Relaxed crystal structures

Li3TcO4 (I-42m), relaxed in r2SCAN:
{"group": "I-42m", "cell": {"a": 4.473, "c": 8.866}, "sites": [["Tc", "2a", 0, 0, 0], ["Li", "2b", 0, 0, 0.5], ["Li", "4d", 0, 0.5, 0.25], ["O", "8i", 0.2357, 0.2357, 0.1202]]}

Li3TcO4 (Cmmm), relaxed in r2SCAN:
{"group": "Cmmm", "cell": {"a": 5.949, "b": 8.176, "c": 2.866}, "sites": [["Tc", "2a", 0, 0, 0], ["Li", "2b", 0.5, 0, 0], ["Li", "4f", 0.25, 0.25, 0.5], ["O", "4h", 0.2411, 0, 0.5], ["O", "4i", 0, 0.2301, 0]]}

LiCuO2 (P21/c), relaxed in r2SCAN:
{"group": "P2_1/c", "cell": {"a": 6.091, "b": 3.236, "c": 4.921, "beta": 130.69}, "sites": [["Cu", "2a", 0, 0, 0], ["Li", "2b", 0.5, 0, 0], ["O", "4e", 0.2244, 0.1453, 0.4743]]}
